Relaxed structures: Ru(0001) on ZrN(110) (rock salt structure)

The metal film is strained to fit the substrate, and the learned potential PET-MAD placed it. DFT then relaxed the substrate's upper half and the film's two nearest planes, with the rest of the film rigid.

The substrate's slab alone (30 N and 30 Zr atoms), relaxed in r2SCAN+rVV10:
60
Lattice="-6.4731 4.5771 0 -3.2365 -9.1543 0 0 0 27.7743" pbc="T T F"
Zr -4.854 -6.864 5.529
N -8.091 -4.577 5.5
N -4.854 -4.577 5.5
N -1.617 -4.577 5.5
Zr -8.09 -2.287 5.529
Zr -4.854 -2.287 5.529
Zr -1.617 -2.287 5.529
N -4.854 0 5.5
N -1.617 0.001 5.5
Zr -4.854 2.29 5.529
Zr -3.235 -9.153 6.931
Zr -6.472 -4.576 6.931
Zr -3.235 -4.576 6.931
Zr -6.472 0.001 6.931
Zr -3.235 0.001 6.931
N -6.472 -6.865 6.994
N -3.236 -6.865 6.994
N -6.472 -2.288 6.994
N -3.236 -2.287 6.994
N -6.472 2.29 6.994
Zr -4.855 -6.866 8.633
N -8.091 -4.577 8.634
N -4.855 -4.577 8.634
N -1.618 -4.577 8.634
Zr -8.091 -2.288 8.633
Zr -4.855 -2.288 8.633
Zr -1.618 -2.288 8.633
N -4.855 0 8.634
N -1.618 0 8.634
Zr -4.855 2.289 8.633
N -3.236 -6.866 10.246
N -6.473 -2.288 10.246
N -3.236 -2.288 10.246
N -6.473 2.289 10.246
N -3.236 2.289 10.246
Zr -6.473 -4.577 10.295
Zr -3.236 -4.577 10.295
Zr -6.473 0 10.295
Zr -3.236 0 10.295
Zr 0 0 10.295
N -8.091 -4.577 11.918
N -4.855 -4.577 11.918
N -1.618 -4.578 11.918
N -4.855 0 11.918
N -1.618 0 11.918
Zr -4.855 -6.866 11.97
Zr -8.091 -2.289 11.97
Zr -4.855 -2.289 11.97
Zr -1.618 -2.289 11.97
Zr -4.855 2.288 11.97
N -3.237 -6.866 13.405
Zr -6.473 -4.577 13.373
Zr -3.237 -4.577 13.373
N -6.473 -2.289 13.405
N -3.237 -2.289 13.405
Zr -6.473 0 13.373
Zr -3.237 0 13.373
Zr 0 0 13.373
N -6.473 2.288 13.405
N -3.237 2.288 13.405

The strained film alone (48 Ru atoms), relaxed in r2SCAN+rVV10:
48
Lattice="-6.4731 4.5771 0 -3.2365 -9.1543 0 0 0 27.7743" pbc="T T F"
Ru -4.196 -7.997 15.705
Ru -6.354 -6.472 15.705
Ru -3.926 -5.327 15.705
Ru -8.511 -4.946 15.705
Ru -1.499 -4.183 15.705
Ru -6.084 -3.802 15.705
Ru -3.657 -2.657 15.705
Ru -8.242 -2.276 15.705
Ru -1.229 -1.513 15.705
Ru -5.814 -1.132 15.705
Ru -3.387 0.013 15.705
Ru -5.545 1.538 15.705
Ru -4.817 -6.59 17.778
Ru -2.39 -5.446 17.778
Ru -6.975 -5.064 17.778
Ru -4.548 -3.92 17.778
Ru -9.133 -3.538 17.778
Ru -2.12 -2.776 17.778
Ru -6.705 -2.394 17.778
Ru -4.278 -1.25 17.778
Ru -1.851 -0.106 17.778
Ru -6.436 0.276 17.778
Ru -4.008 1.42 17.778
Ru -6.166 2.946 17.778
Ru -4.193 -7.999 19.909
Ru -6.351 -6.473 19.909
Ru -3.924 -5.329 19.909
Ru -8.509 -4.947 19.909
Ru -1.496 -4.184 19.909
Ru -6.081 -3.803 19.909
Ru -3.654 -2.659 19.909
Ru -8.239 -2.277 19.909
Ru -1.226 -1.514 19.909
Ru -5.812 -1.133 19.909
Ru -3.384 0.011 19.909
Ru -5.542 1.537 19.909
Ru -4.823 -6.6 22.036
Ru -2.395 -5.456 22.036
Ru -6.98 -5.074 22.036
Ru -4.553 -3.93 22.036
Ru -9.138 -3.549 22.036
Ru -2.126 -2.786 22.036
Ru -6.711 -2.404 22.036
Ru -4.283 -1.26 22.036
Ru -1.856 -0.116 22.036
Ru -6.441 0.266 22.036
Ru -4.013 1.41 22.036
Ru -6.171 2.936 22.036
